Relaxed structures from a DFT study of one Pt atom on free-standing monolayer 1H-WSe2 with two neighbouring empty Se columns

They can include metastable forms and reference structures, such as a clean host or a free molecule. Learned potentials proposed many of the starting structures, and made any amorphous part.

A slab (PtSe50W27), relaxed in r2SCAN+rVV10:
78
Lattice="14.8463 8.5715 0 -14.8463 8.5715 0 0 0 17" pbc="T T F"
Se -2.406 15.691 6.626
Se 10.736 10.037 6.846
Se -5.793 4.321 6.938
Se -2.466 4.299 6.917
Se 0.825 4.295 6.904
Se 7.422 4.292 6.912
Se 2.491 7.149 6.935
Se 5.794 7.146 6.918
Se -7.503 7.171 6.938
Se -4.158 7.169 6.924
Se 9.14 7.178 6.903
Se -9.146 9.998 6.946
Se -5.8 10.006 6.925
Se -2.47 9.993 6.913
Se 0.842 9.979 6.931
Se 4.127 10.005 6.923
Se 7.414 10.022 6.906
Se -4.115 12.841 6.869
Se -0.757 12.842 6.87
Se 2.453 12.864 6.905
Se 5.729 12.892 6.935
Se 2.279 1.317 6.98
Se 4.097 4.263 6.956
Se -0.83 7.124 6.965
Se -10.929 7.181 6.977
W -0.396 15.868 8.102
W 10.868 8.165 8.502
W -5.728 13.82 8.545
W -2.429 13.805 8.483
W 4.059 2.354 8.619
W -2.631 2.464 8.594
W -0.803 5.204 8.63
W 5.781 5.243 8.583
W -7.463 5.263 8.592
W -4.125 5.279 8.593
W 2.469 5.266 8.618
W -12.673 7.969 8.636
W -9.167 8.104 8.612
W -5.816 8.108 8.594
W -2.505 8.105 8.596
W 0.84 8.092 8.605
W 4.15 8.105 8.592
W 7.461 8.113 8.564
W -0.811 10.936 8.58
W 2.482 10.944 8.601
W -7.45 10.962 8.585
W -4.117 10.969 8.571
W 5.765 10.969 8.585
W 9.074 10.952 8.564
W 0.846 13.795 8.584
W 4.051 13.827 8.603
W 0.905 2.571 8.683
Pt -0.752 0.967 9.122
Se -2.084 15.823 10.034
Se -5.79 4.296 10.233
Se 7.458 4.313 10.229
Se 5.824 7.151 10.243
Se 9.202 7.183 10.173
Se -5.785 10.029 10.242
Se -2.478 10.018 10.249
Se 7.433 10.009 10.235
Se -4.066 12.907 10.206
Se -0.808 12.875 10.23
Se -2.496 4.278 10.286
Se 4.133 4.282 10.258
Se -10.894 7.152 10.265
Se -7.486 7.162 10.262
Se -4.161 7.167 10.266
Se -0.84 7.151 10.256
Se 2.507 7.17 10.275
Se -12.47 9.92 10.314
Se -9.111 10.011 10.261
Se 0.829 9.996 10.261
Se 4.14 10.006 10.263
Se 10.731 9.988 10.259
Se 2.457 12.865 10.301
Se 5.738 12.879 10.253
Se 0.844 4.35 10.374

A slab (PtSe50W27), relaxed in r2SCAN+rVV10:
78
Lattice="14.8463 8.5715 0 -14.8463 8.5715 0 0 0 17" pbc="T T F"
Se 0.761 4.13 6.726
Se -2.426 4.175 6.733
Se 4.079 4.225 6.689
Se -5.765 4.28 6.705
Se 7.437 4.293 6.685
Se -7.477 7.148 6.697
Se -4.12 7.124 6.701
Se -0.829 7.099 6.712
Se 2.456 7.099 6.699
Se 5.784 7.137 6.695
Se -10.91 7.166 6.715
Se 9.177 7.183 6.716
Se 12.667 7.315 6.712
Se -12.63 9.826 6.71
Se -9.14 9.986 6.687
Se -5.771 10.008 6.689
Se -2.446 10.025 6.694
Se 0.825 10.004 6.699
Se 4.106 10.014 6.698
Se 7.452 10.004 6.7
Se 10.86 10.009 6.721
Se -4.046 12.917 6.702
Se 5.738 12.871 6.704
Se -0.727 12.994 6.706
Se 2.389 12.962 6.718
W 5.759 5.212 8.342
W -5.791 8.092 8.35
W -10.822 10.882 8.345
W -7.447 10.949 8.338
W -4.101 10.98 8.346
W -5.732 13.827 8.347
W 0.635 2.219 8.405
W -2.33 2.275 8.421
W -7.443 5.239 8.359
W -4.108 5.212 8.369
W -0.822 5.177 8.388
W 2.443 5.172 8.357
W -12.67 7.922 8.388
W -9.161 8.097 8.353
W -2.471 8.098 8.359
W 0.819 8.08 8.36
W 4.115 8.085 8.351
W 7.46 8.095 8.354
W 10.875 8.139 8.388
W 9.113 10.946 8.367
W -0.794 11.003 8.356
W 2.448 10.986 8.361
W 5.772 10.955 8.357
W 4.064 13.841 8.367
W -2.367 13.91 8.364
W 0.83 14.088 8.379
W -0.586 16.611 8.45
Se -2.454 4.206 10.043
Se 0.796 4.163 10.033
Se 4.095 4.225 10
Se -5.779 4.285 10.022
Se -4.131 7.141 10.016
Se -0.829 7.125 10.026
Se 2.467 7.102 10.012
Se 5.782 7.127 10.001
Se -10.883 7.164 10.028
Se -7.474 7.156 10.008
Se 9.147 7.16 10.007
Se -12.542 9.863 10.031
Se -9.13 9.999 9.996
Se -5.777 10.014 9.997
Se -2.456 10.031 10.011
Se 0.822 10.005 10.019
Se 4.108 10.006 10.014
Se 7.44 9.997 10.018
Se -7.413 12.859 9.996
Se -4.061 12.902 9.998
Se 5.744 12.867 10.017
Se -0.739 12.971 10.019
Se 2.393 12.952 10.021
Se 10.808 10.006 10.052
Se -2.25 15.791 10.096
Pt -0.824 1.217 10.315

A slab (PtSe50W27), relaxed in r2SCAN+rVV10:
78
Lattice="14.8463 8.5715 0 -14.8463 8.5715 0 0 0 17" pbc="T T F"
Se 2.423 1.424 6.811
Se -5.8 4.311 6.846
Se -2.478 4.337 6.774
Se 0.824 4.333 6.788
Se 4.134 4.314 6.834
Se 7.449 4.308 6.839
Se -7.519 7.16 6.836
Se -4.184 7.162 6.829
Se -0.833 7.154 6.846
Se 2.512 7.169 6.826
Se 5.829 7.164 6.839
Se -9.112 10.009 6.838
Se -5.806 10.003 6.836
Se -2.499 9.968 6.824
Se 0.834 9.978 6.837
Se 4.138 10.016 6.827
Se 7.448 10.022 6.842
Se 10.79 10 6.809
Se -4.117 12.83 6.814
Se -0.832 12.773 6.788
Se 2.433 12.868 6.806
Se 5.718 12.888 6.838
Se -2.215 15.651 6.798
Se -10.96 7.187 6.876
Se 9.207 7.178 6.867
Pt -0.809 1.028 8.5
W 4.105 2.412 8.499
W -2.617 2.581 8.5
W 0.968 2.567 8.5
W -0.837 5.242 8.5
W -7.477 5.254 8.499
W -4.147 5.276 8.5
W 2.487 5.285 8.499
W 5.797 5.255 8.499
W -9.181 8.109 8.499
W -5.839 8.102 8.499
W -2.517 8.085 8.499
W 0.848 8.085 8.499
W 4.16 8.118 8.499
W 7.49 8.115 8.499
W 10.925 8.13 8.499
W -12.686 8.151 8.5
W -4.132 10.939 8.499
W -0.845 10.886 8.499
W 2.481 10.949 8.499
W -7.445 10.965 8.499
W 5.769 10.974 8.499
W 9.109 10.96 8.499
W -2.463 13.709 8.498
W 0.733 13.673 8.499
W -5.714 13.812 8.499
W 4.036 13.825 8.499
W -0.375 15.815 8.496
Se -10.96 7.186 10.123
Se 9.207 7.177 10.131
Se 2.423 1.424 10.189
Se -5.8 4.311 10.153
Se -2.478 4.338 10.226
Se 0.824 4.334 10.212
Se 4.134 4.314 10.165
Se 7.45 4.308 10.159
Se -7.519 7.16 10.162
Se -4.184 7.163 10.17
Se -0.833 7.154 10.153
Se 2.512 7.169 10.173
Se 5.829 7.164 10.16
Se -9.112 10.009 10.16
Se -5.806 10.004 10.162
Se -2.499 9.968 10.175
Se 0.834 9.978 10.162
Se 4.138 10.016 10.171
Se 7.448 10.022 10.157
Se 10.789 10 10.19
Se -4.117 12.831 10.184
Se -0.832 12.773 10.209
Se 2.433 12.868 10.193
Se 5.718 12.888 10.16
Se -2.213 15.651 10.197
